Relaxed surfaces of Sc20O19 (I4/m)

Miller indices refer to the conventional cell with roughly a = 10.0 Å, c = 9.0 Å. A slab's termination, or an adsorbate's site, needn't be the most stable one. Unless it was free, the lattice is the bulk crystal's, which may come from another functional.

A (312) slab (76 O and 80 Sc atoms), relaxed in r2SCAN with the first 78 atoms held:
156
Lattice="8.3259 0 0 1.1787 20.5997 0 0 0 24.0125" pbc="T T F"
Sc 8.316 4.803 10.019
Sc 4.717 15.074 10.046
Sc 4.747 0.675 10.096
Sc 7.731 1.704 10.058
Sc 2.412 2.698 10.091
Sc 5.378 3.768 10.087
Sc 2.975 5.842 10.08
Sc 5.96 6.88 10.141
Sc 0.572 7.915 10.073
Sc 3.538 8.985 10.069
Sc 6.544 9.979 10.102
Sc 1.202 11.008 10.065
Sc 4.148 12.014 10.06
Sc 7.189 13.027 10.064
Sc 1.798 14.063 10.076
Sc 7.727 16.141 10.08
Sc 2.411 17.209 10.114
Sc 5.331 18.22 10.085
Sc 8.265 19.256 10.096
Sc 2.981 20.268 10.1
O 4.733 5.478 11.318
O 7.774 6.503 11.316
O 2.372 7.55 11.348
O 5.326 8.612 11.306
O 1.716 18.87 11.345
O 6.61 0.368 11.384
O 1.153 1.42 11.37
O 4.162 2.477 11.374
O 7.155 3.425 11.365
O 1.787 4.469 11.365
O 8.326 9.619 11.365
O 3 10.626 11.424
O 5.954 11.688 11.382
O 8.878 12.735 11.414
O 3.593 13.759 11.412
O 6.539 14.769 11.365
O 1.17 15.813 11.365
O 4.164 16.761 11.355
O 7.173 17.818 11.359
Sc 2.995 1.018 12.645
Sc 5.915 2.029 12.616
Sc 0.599 3.096 12.649
Sc 1.782 9.259 12.628
Sc 2.366 12.358 12.589
Sc 5.351 13.396 12.649
Sc 2.948 15.47 12.642
Sc 5.914 16.54 12.639
Sc 3.579 18.563 12.634
Sc 6.524 19.569 12.63
Sc 1.239 20.581 12.633
Sc 3.609 4.164 12.683
Sc 6.528 5.175 12.654
Sc 1.137 6.211 12.666
Sc 4.178 7.223 12.669
Sc 7.124 8.23 12.665
Sc 4.788 10.252 12.66
Sc 7.754 11.323 12.657
Sc 8.336 14.435 12.71
Sc 8.92 17.534 12.671
O 7.737 1.724 13.934
O 2.368 2.768 13.934
O 5.361 3.716 13.925
O 8.37 4.773 13.928
O 2.913 5.825 13.914
O 3.529 8.974 13.94
O 6.538 10.032 13.944
O 1.206 10.98 13.934
O 4.163 12.024 13.934
O 7.109 13.033 13.887
O 1.824 14.057 13.885
O 4.748 15.105 13.917
O 7.702 16.167 13.875
O 2.376 17.174 13.934
O 4.79 0.714 13.981
O 0.66 7.922 13.954
O 5.376 18.18 13.993
O 8.33 19.243 13.951
O 2.928 20.29 13.983
Sc 6.527 0.366 7.476
Sc 1.189 1.37 7.481
Sc 4.173 2.399 7.49
Sc 7.151 3.454 7.453
Sc 1.781 4.462 7.479
Sc 4.753 5.485 7.478
Sc 7.738 6.513 7.469
Sc 2.381 7.552 7.468
Sc 5.345 8.575 7.494
Sc 8.341 9.629 7.484
Sc 2.995 10.597 7.485
Sc 5.927 11.692 7.463
Sc 8.859 12.714 7.486
Sc 3.588 13.778 7.481
Sc 6.536 14.756 7.474
Sc 1.196 15.795 7.483
Sc 4.177 16.826 7.487
Sc 7.125 17.861 7.461
Sc 1.758 18.901 7.501
Sc 4.748 19.916 7.527
O 2.97 1.042 8.837
O 3.541 18.536 8.846
O 6.544 19.564 8.837
O 5.95 2.066 8.879
O 0.624 3.077 8.899
O 3.569 4.118 8.907
O 6.516 5.174 8.882
O 1.194 6.197 8.894
O 4.177 7.216 8.918
O 7.118 8.249 8.887
O 1.762 9.227 8.872
O 4.812 10.275 8.879
O 7.685 11.307 8.867
O 5.408 13.396 8.902
O 8.296 14.463 8.888
O 2.954 15.517 8.886
O 5.952 16.481 8.902
O 8.921 17.526 8.914
O 9.5 20.59 8.889
Sc 8.927 12.724 15.305
Sc 6.548 14.776 15.322
Sc 1.195 15.805 15.323
Sc 4.755 19.914 15.341
Sc 6.537 0.348 15.397
Sc 1.194 1.361 15.422
Sc 4.178 2.386 15.394
Sc 7.139 3.43 15.385
Sc 1.782 4.456 15.399
Sc 4.739 5.473 15.377
Sc 7.773 6.528 15.371
Sc 2.378 7.574 15.393
Sc 5.341 8.637 15.378
Sc 8.336 9.64 15.4
Sc 2.962 10.669 15.391
Sc 5.958 11.695 15.405
Sc 3.575 13.744 15.399
Sc 4.172 16.83 15.406
Sc 7.119 17.865 15.41
Sc 1.776 18.888 15.415
O 6.543 5.17 16.102
O 4.187 7.217 16.104
O 7.132 8.249 16.106
O 2.981 1.022 16.17
O 5.964 2.069 16.189
O 0.587 3.087 16.176
O 3.561 4.098 16.166
O 1.223 6.184 16.176
O 1.786 9.291 16.189
O 4.744 10.353 16.179
O 7.754 11.377 16.163
O 2.357 12.398 16.159
O 5.377 13.424 16.159
O 2.95 15.448 16.158
O 5.964 16.452 16.178
O 8.911 17.478 16.163
O 3.567 18.539 16.167
O 6.531 19.575 16.18
O 9.497 20.597 16.196

A (211) slab (57 O and 60 Sc atoms), relaxed in r2SCAN with the first 43 atoms held:
117
Lattice="8.3259 0 0 -1.1974 13.2956 0 0 0 26.6031" pbc="T T F"
O 3.574 1.072 11.191
Sc 2.975 7.719 11.191
O 6.574 2.048 11.444
Sc 5.985 8.76 11.431
O 1.202 3.098 11.608
Sc 0.579 9.758 11.597
O 4.126 4.12 11.842
Sc 3.513 10.772 11.809
O 7.167 5.125 12.038
Sc 6.554 11.765 12.009
O 1.787 6.125 12.187
Sc 1.174 12.753 12.199
Sc 5.355 0.474 12.361
O 4.744 7.149 12.389
Sc 0.036 1.443 12.585
O -0.588 8.081 12.562
Sc 3.002 2.494 12.788
O 2.421 9.117 12.77
Sc 5.94 3.522 12.922
O 5.289 10.152 12.96
Sc 0.599 4.53 13.182
Sc 3.584 5.537 13.442
O 3.036 12.202 13.404
Sc 6.521 6.565 13.575
O 5.905 13.237 13.593
O 1.786 0.979 13.802
Sc 1.162 7.616 13.779
O 4.779 1.91 13.975
Sc 4.168 8.585 14.003
O 7.737 2.935 14.177
Sc 7.152 9.602 14.165
O 2.357 3.934 14.326
Sc 1.772 10.59 14.355
O 5.398 4.94 14.522
Sc 4.813 11.582 14.554
O -0.004 5.961 14.756
Sc -0.579 12.597 14.766
Sc 3.539 0.299 14.933
O 2.95 7.011 14.92
Sc 6.548 1.34 15.172
O 5.95 7.987 15.172
Sc 1.233 2.381 15.412
O 0.624 8.964 15.425
Sc 3.587 1.74 7.542
Sc 6.605 2.63 7.667
O 2.978 8.313 7.704
Sc 1.161 3.826 7.799
Sc 4.117 4.702 7.909
O 5.949 9.335 7.895
O 0.59 10.393 8.108
Sc 7.18 5.771 8.174
Sc 1.797 6.815 8.302
O 3.585 11.424 8.327
Sc 4.759 7.842 8.474
O 6.558 12.476 8.518
O 2.498 0.262 8.595
O 5.349 1.163 8.676
Sc -0.606 8.884 8.681
Sc 2.391 9.902 8.756
O 0.036 2.208 8.884
O 2.946 3.145 9.039
Sc 5.402 10.93 8.96
Sc 0.043 11.992 9.175
O 0.661 5.242 9.457
Sc 3.036 12.911 9.581
O 3.532 6.352 9.669
Sc 7.145 0.665 9.796
O 6.51 7.388 9.84
Sc 1.748 1.672 10.007
O 1.23 8.304 10.021
Sc 4.799 2.718 10.177
O 4.152 9.297 10.207
O 7.122 10.326 10.324
Sc 7.678 3.71 10.362
Sc 2.447 4.659 10.513
O 1.779 11.326 10.509
Sc 5.381 5.683 10.766
O 4.767 12.303 10.779
O 0.634 0.035 10.92
Sc -0.047 6.669 10.924
Sc 4.157 3.395 15.608
O 3.565 10.043 15.613
Sc 7.071 4.392 15.843
O 6.474 11.067 15.838
Sc 1.815 5.39 16.036
O 1.251 12.048 16.064
Sc 4.737 6.32 16.193
O 4.176 13.056 16.166
Sc -0.577 7.385 16.345
O 0.004 0.787 16.375
O 2.958 1.676 16.546
Sc 2.446 8.365 16.569
O 6.003 2.701 16.731
Sc 5.351 9.423 16.819
O 0.534 3.768 16.904
Sc -0.047 10.458 16.902
O 6.612 5.884 17.349
Sc 2.911 11.368 17.408
O 1.147 6.931 17.519
Sc 5.921 12.425 17.611
O 4.219 7.87 17.696
Sc 1.796 0.158 17.787
O 7.154 8.839 17.821
Sc 4.769 1.189 17.865
O 1.681 9.803 17.963
Sc 7.746 2.217 18.122
O 4.732 10.904 18.061
Sc 2.365 3.252 18.222
O -0.593 11.92 18.219
Sc 5.42 4.305 18.418
O 2.402 12.97 18.472
O 6.53 0.724 18.655
Sc 0.045 5.374 18.679
O 1.216 1.749 18.85
Sc 3 6.377 18.759
Sc 5.98 7.282 18.893
Sc 0.561 8.385 19.047

A (120) slab with C added as an adsorbate (1 C, 76 O and 80 Sc atoms), relaxed in RPBE with the first 78 atoms held:
157
Lattice="9.0326 0 0 0 22.6007 0 0 0 21.7898" pbc="T T F"
O 4.516 2.219 6.072
O 2.209 4.511 6.105
O 6.824 4.511 6.105
O 4.516 6.814 6.087
O 2.28 9.01 6.149
O 6.752 9.01 6.149
O 4.516 11.287 6.127
O 2.284 13.595 6.1
O 6.748 13.595 6.1
O 4.516 15.831 6.122
O 0 20.345 6.087
O 2.257 0.01 6.193
O 6.775 0.01 6.193
O 0 2.261 6.242
O 0 6.761 6.173
O 0 15.858 6.155
O 2.26 18.069 6.155
O 6.773 18.069 6.155
O 4.516 20.35 6.193
Sc 4.516 0.016 6.34
Sc 0 4.521 6.333
Sc 4.516 4.519 6.297
Sc 0 8.998 6.287
Sc 4.516 9.029 6.331
Sc 2.283 11.323 6.288
Sc 6.75 11.323 6.288
Sc 0 13.61 6.293
Sc 4.516 13.569 6.334
Sc 2.268 15.81 6.345
Sc 6.764 15.81 6.345
Sc 0 18.117 6.338
Sc 2.239 20.327 6.347
Sc 6.794 20.327 6.347
Sc 0 22.566 6.34
Sc 2.326 2.298 6.355
Sc 6.707 2.298 6.355
Sc 2.308 6.744 6.356
Sc 6.725 6.744 6.356
Sc 4.516 18.076 6.357
Sc 4.516 2.254 8.443
Sc 0 6.791 8.433
Sc 4.516 6.78 8.448
Sc 2.23 9.075 8.406
Sc 6.803 9.075 8.406
Sc 0 11.311 8.432
Sc 4.516 11.331 8.407
Sc 2.226 13.532 8.391
Sc 6.806 13.532 8.391
Sc 0 15.779 8.431
Sc 4.516 15.819 8.42
Sc 0 20.337 8.41
O 0 0.038 8.539
Sc 0 2.279 8.481
O 0 4.527 8.523
Sc 2.284 4.527 8.457
Sc 6.748 4.527 8.457
O 0 18.028 8.541
Sc 2.248 18.103 8.454
Sc 6.785 18.103 8.454
Sc 4.516 20.309 8.469
Sc 2.246 22.575 8.469
Sc 6.786 22.575 8.469
O 2.213 2.217 8.56
O 6.819 2.217 8.56
O 2.23 6.831 8.571
O 6.803 6.831 8.571
O 0 9.02 8.59
O 4.516 9.063 8.554
O 2.291 11.295 8.595
O 6.742 11.295 8.595
O 0 13.574 8.609
O 4.516 13.575 8.569
O 2.253 15.822 8.58
O 6.78 15.822 8.58
O 4.516 18.068 8.59
O 2.275 20.345 8.557
O 6.757 20.345 8.557
O 4.516 22.572 8.552
O 2.3 0.04 10.728
O 6.732 0.04 10.727
O 0.001 2.294 10.739
O 2.238 4.519 10.738
O 6.794 4.519 10.737
O 0 6.763 10.692
O 4.516 6.815 10.741
O 2.282 9.043 10.711
O 6.751 9.042 10.712
O 0 11.3 10.727
O 4.516 11.278 10.744
O 2.245 13.569 10.746
O 6.787 13.569 10.745
O 0 15.778 10.736
O 2.298 18.045 10.723
O 6.734 18.044 10.724
Sc 0 0.02 10.846
O 4.516 2.229 10.758
Sc 2.266 2.28 10.816
Sc 6.767 2.279 10.817
Sc 0 4.54 10.813
Sc 2.265 6.772 10.839
Sc 6.767 6.772 10.839
Sc 4.516 9.031 10.824
Sc -0.001 13.532 10.84
Sc 2.244 15.831 10.844
O 4.516 15.834 10.751
Sc 6.788 15.831 10.844
Sc 0 18.068 10.848
Sc 4.516 18.111 10.839
Sc 2.236 20.333 10.835
O 4.516 20.345 10.756
Sc 6.796 20.333 10.835
Sc 4.516 22.581 10.814
Sc 4.516 4.532 10.876
Sc 0 9.025 10.884
Sc 2.248 11.299 10.852
Sc 6.784 11.299 10.853
Sc 4.516 13.547 10.875
Sc 9.032 2.241 12.945
Sc 2.278 4.538 12.945
Sc 6.755 4.537 12.945
Sc 4.516 6.742 12.948
Sc 0 6.803 12.935
Sc 2.223 9.012 12.945
Sc 6.81 9.012 12.945
Sc 2.204 18.132 12.933
Sc 6.829 18.132 12.933
Sc 2.195 22.567 12.933
Sc 6.838 22.567 12.933
Sc 4.517 2.288 12.951
Sc 0 11.262 12.954
Sc 4.517 11.342 12.998
Sc 2.312 13.545 12.996
Sc 6.721 13.544 12.996
Sc 4.517 15.772 12.994
Sc 0 15.867 12.95
Sc 4.516 20.348 12.953
Sc 0 20.351 13.007
O 4.516 0.012 13.063
O 2.26 2.256 13.091
O 6.772 2.256 13.095
O 0 4.515 13.08
O 2.262 6.777 13.145
O 6.77 6.778 13.144
O 4.516 9.005 13.081
O 2.236 11.261 13.13
O 6.796 11.26 13.131
O 0 13.571 13.104
O 2.237 15.85 13.102
O 6.795 15.85 13.102
O 4.516 18.11 13.098
O 0 0.04 13.22
O 4.516 4.505 13.194
O 0 9.042 13.209
C 4.516 13.562 13.152
O 0 18.058 13.216
O 2.302 20.356 13.184
O 6.731 20.356 13.184

A (120) slab with O added as an adsorbate (77 O and 80 Sc atoms), relaxed in RPBE with the first 78 atoms held:
157
Lattice="9.0326 0 0 0 22.6007 0 0 0 21.7898" pbc="T T F"
O 4.516 2.219 6.072
O 2.209 4.511 6.105
O 6.824 4.511 6.105
O 4.516 6.814 6.087
O 2.28 9.01 6.149
O 6.752 9.01 6.149
O 4.516 11.287 6.127
O 2.284 13.595 6.1
O 6.748 13.595 6.1
O 4.516 15.831 6.122
O 0 20.345 6.087
O 2.257 0.01 6.193
O 6.775 0.01 6.193
O 0 2.261 6.242
O 0 6.761 6.173
O 0 15.858 6.155
O 2.26 18.069 6.155
O 6.773 18.069 6.155
O 4.516 20.35 6.193
Sc 4.516 0.016 6.34
Sc 0 4.521 6.333
Sc 4.516 4.519 6.297
Sc 0 8.998 6.287
Sc 4.516 9.029 6.331
Sc 2.283 11.323 6.288
Sc 6.75 11.323 6.288
Sc 0 13.61 6.293
Sc 4.516 13.569 6.334
Sc 2.268 15.81 6.345
Sc 6.764 15.81 6.345
Sc 0 18.117 6.338
Sc 2.239 20.327 6.347
Sc 6.794 20.327 6.347
Sc 0 22.566 6.34
Sc 2.326 2.298 6.355
Sc 6.707 2.298 6.355
Sc 2.308 6.744 6.356
Sc 6.725 6.744 6.356
Sc 4.516 18.076 6.357
Sc 4.516 2.254 8.443
Sc 0 6.791 8.433
Sc 4.516 6.78 8.448
Sc 2.23 9.075 8.406
Sc 6.803 9.075 8.406
Sc 0 11.311 8.432
Sc 4.516 11.331 8.407
Sc 2.226 13.532 8.391
Sc 6.806 13.532 8.391
Sc 0 15.779 8.431
Sc 4.516 15.819 8.42
Sc 0 20.337 8.41
O 0 0.038 8.539
Sc 0 2.279 8.481
O 0 4.527 8.523
Sc 2.284 4.527 8.457
Sc 6.748 4.527 8.457
O 0 18.028 8.541
Sc 2.248 18.103 8.454
Sc 6.785 18.103 8.454
Sc 4.516 20.309 8.469
Sc 2.246 22.575 8.469
Sc 6.786 22.575 8.469
O 2.213 2.217 8.56
O 6.819 2.217 8.56
O 2.23 6.831 8.571
O 6.803 6.831 8.571
O 0 9.02 8.59
O 4.516 9.063 8.554
O 2.291 11.295 8.595
O 6.742 11.295 8.595
O 0 13.574 8.609
O 4.516 13.575 8.569
O 2.253 15.822 8.58
O 6.78 15.822 8.58
O 4.516 18.068 8.59
O 2.275 20.345 8.557
O 6.757 20.345 8.557
O 4.516 22.572 8.552
O 2.303 0.034 10.73
O 6.729 0.034 10.73
O 0 2.299 10.736
O 2.236 4.525 10.742
O 6.796 4.525 10.742
O 0 6.769 10.703
O 4.516 6.822 10.744
O 2.277 9.047 10.707
O 6.756 9.047 10.707
O 0 11.306 10.723
O 4.516 11.289 10.705
O 2.246 13.563 10.7
O 6.787 13.563 10.7
O 0 15.785 10.723
O 4.516 15.831 10.711
O 2.292 18.039 10.723
O 6.741 18.039 10.723
O 4.516 2.226 10.756
Sc 2.265 2.278 10.82
Sc 6.767 2.278 10.82
Sc 0 4.541 10.811
Sc 2.269 6.781 10.839
Sc 6.763 6.781 10.839
Sc 4.516 9.053 10.835
Sc 4.516 18.086 10.847
Sc 2.236 20.328 10.834
O 4.516 20.338 10.767
Sc 6.797 20.328 10.834
Sc 4.516 22.583 10.81
Sc 0 0.02 10.85
Sc 4.516 4.531 10.882
Sc 0 9.037 10.893
Sc 2.263 11.313 10.874
Sc 6.77 11.313 10.874
Sc 0 13.543 10.86
Sc 4.516 13.556 10.903
Sc 2.258 15.807 10.871
Sc 6.774 15.807 10.871
Sc 0 18.055 10.854
Sc 0 2.235 12.946
Sc 4.516 2.292 12.95
Sc 2.285 4.538 12.947
Sc 6.747 4.538 12.947
Sc 0 6.821 12.942
Sc 2.207 18.1 12.94
Sc 6.826 18.1 12.94
Sc 2.19 22.566 12.936
Sc 6.843 22.566 12.936
Sc 4.516 6.761 12.952
Sc 2.229 9.044 12.951
Sc 6.803 9.044 12.951
Sc 0 11.283 12.961
Sc 4.516 11.329 12.955
Sc 2.285 13.553 12.952
Sc 6.748 13.553 12.952
Sc 0 15.834 12.956
Sc 4.516 15.792 12.954
Sc 0 20.337 13.004
Sc 4.516 20.326 12.959
O 4.516 22.595 13.048
O 2.261 2.257 13.099
O 6.771 2.257 13.099
O 0 4.525 13.068
O 2.258 6.787 13.139
O 6.774 6.787 13.139
O 4.516 9.048 13.094
O 0 13.559 13.124
O 4.516 18.071 13.105
O 0 0.028 13.233
O 4.516 4.518 13.2
O 0 9.048 13.217
O 2.255 11.292 13.169
O 6.777 11.292 13.169
O 4.516 13.566 13.22
O 2.259 15.824 13.152
O 6.774 15.824 13.152
O 0 18.05 13.215
O 2.303 20.342 13.176
O 6.73 20.342 13.176

A (001) slab with C added as an adsorbate (1 C, 38 O and 40 Sc atoms), relaxed in RPBE with the first 39 atoms held:
79
Lattice="10.1073 0 0 0 10.1073 0 0 0 21.7063" pbc="T T F"
O 8.047 1.023 6.11
O 1.023 2.06 6.11
O 9.084 8.047 6.11
O 2.06 9.084 6.11
O 5.054 0 6.224
O 4.038 3.022 6.2
O 7.085 4.038 6.2
O 0 5.054 6.224
O 3.022 6.069 6.2
O 6.069 7.085 6.2
Sc 0 0 6.283
Sc 2.962 0.998 6.329
Sc 6.07 2.026 6.31
Sc 9.109 2.962 6.329
Sc 2.026 4.037 6.31
Sc 5.054 5.054 6.3
Sc 8.081 6.07 6.31
Sc 0.998 7.146 6.329
Sc 4.037 8.081 6.31
Sc 7.146 9.109 6.329
Sc 5.054 0 8.49
O 3.086 1.017 8.49
Sc 8.108 1.017 8.49
Sc 1.017 2 8.49
O 6.042 2.016 8.49
Sc 4.022 3.052 8.49
O 9.09 3.086 8.49
Sc 7.056 4.022 8.49
O 2.016 4.066 8.49
Sc 0 5.054 8.49
O 5.054 5.054 8.49
O 8.091 6.042 8.49
Sc 3.052 6.085 8.49
O 1.017 7.021 8.49
Sc 6.085 7.056 8.49
O 4.066 8.091 8.49
Sc 9.09 8.108 8.49
Sc 2 9.09 8.49
O 7.021 9.09 8.49
Sc 2.981 0.992 10.737
Sc 6.061 2.039 10.748
Sc 9.115 2.981 10.737
Sc 2.039 4.046 10.748
Sc 8.069 6.061 10.748
Sc 0.992 7.126 10.737
Sc 4.046 8.069 10.748
Sc 7.126 9.115 10.737
Sc 0 0 10.826
O 5.054 0 10.779
O 8.048 1.028 10.784
O 1.028 2.059 10.784
O 4.033 3.002 10.784
O 7.105 4.033 10.784
O 0 5.054 10.779
Sc 5.054 5.054 10.804
O 3.002 6.075 10.784
O 6.075 7.105 10.784
O 9.079 8.048 10.784
O 2.059 9.079 10.784
Sc 5.054 0 12.934
Sc 8.132 1 12.947
Sc 1 1.976 12.947
Sc 0 5.054 12.934
Sc 9.107 8.132 12.947
Sc 1.976 9.107 12.948
O 3.044 0.974 13.041
O 6.065 1.982 13.025
O 9.133 3.044 13.041
Sc 4.054 3.09 12.976
O 1.982 4.042 13.025
Sc 7.018 4.054 12.976
Sc 3.09 6.053 12.976
O 8.125 6.065 13.025
Sc 6.053 7.018 12.976
O 0.974 7.063 13.041
O 4.042 8.125 13.025
O 7.063 9.133 13.041
C 5.054 5.054 13.11
O 0 0 13.169

A (001) slab with O added as an adsorbate (39 O and 40 Sc atoms), relaxed in RPBE with the first 39 atoms held:
79
Lattice="10.1073 0 0 0 10.1073 0 0 0 21.7063" pbc="T T F"
O 8.047 1.023 6.11
O 1.023 2.06 6.11
O 9.084 8.047 6.11
O 2.06 9.084 6.11
O 5.054 0 6.224
O 4.038 3.022 6.2
O 7.085 4.038 6.2
O 0 5.054 6.224
O 3.022 6.069 6.2
O 6.069 7.085 6.2
Sc 0 0 6.283
Sc 2.962 0.998 6.329
Sc 6.07 2.026 6.31
Sc 9.109 2.962 6.329
Sc 2.026 4.037 6.31
Sc 5.054 5.054 6.3
Sc 8.081 6.07 6.31
Sc 0.998 7.146 6.329
Sc 4.037 8.081 6.31
Sc 7.146 9.109 6.329
Sc 5.054 0 8.49
O 3.086 1.017 8.49
Sc 8.108 1.017 8.49
Sc 1.017 2 8.49
O 6.042 2.016 8.49
Sc 4.022 3.052 8.49
O 9.09 3.086 8.49
Sc 7.056 4.022 8.49
O 2.016 4.066 8.49
Sc 0 5.054 8.49
O 5.054 5.054 8.49
O 8.091 6.042 8.49
Sc 3.052 6.085 8.49
O 1.017 7.021 8.49
Sc 6.085 7.056 8.49
O 4.066 8.091 8.49
Sc 9.09 8.108 8.49
Sc 2 9.09 8.49
O 7.021 9.09 8.49
O 4.036 3.001 10.741
O 7.106 4.036 10.741
O 3.001 6.071 10.741
O 6.071 7.106 10.742
Sc 0 0 10.825
O 5.054 0 10.764
Sc 2.989 0.999 10.752
O 8.058 1.021 10.775
O 1.021 2.049 10.775
Sc 6.061 2.045 10.781
Sc 9.109 2.989 10.752
Sc 2.045 4.046 10.781
O 0 5.054 10.764
Sc 5.054 5.054 10.821
Sc 8.062 6.061 10.781
Sc 0.999 7.118 10.752
Sc 4.046 8.062 10.781
O 9.087 8.058 10.775
O 2.049 9.086 10.775
Sc 7.118 9.109 10.752
Sc 5.053 0 12.933
Sc 8.104 1.012 12.943
Sc 1.012 2.004 12.943
Sc 4.052 3.064 12.937
Sc 7.043 4.052 12.937
Sc 0 5.054 12.933
Sc 3.064 6.056 12.937
Sc 6.056 7.043 12.937
Sc 9.095 8.104 12.943
Sc 2.004 9.095 12.943
O 0 0 13.148
O 3.044 1.008 13.051
O 6.058 2.012 13.076
O 9.099 3.044 13.051
O 2.012 4.05 13.076
O 8.096 6.058 13.076
O 1.009 7.063 13.051
O 4.05 8.096 13.076
O 7.064 9.099 13.05
O 5.054 5.054 13.168
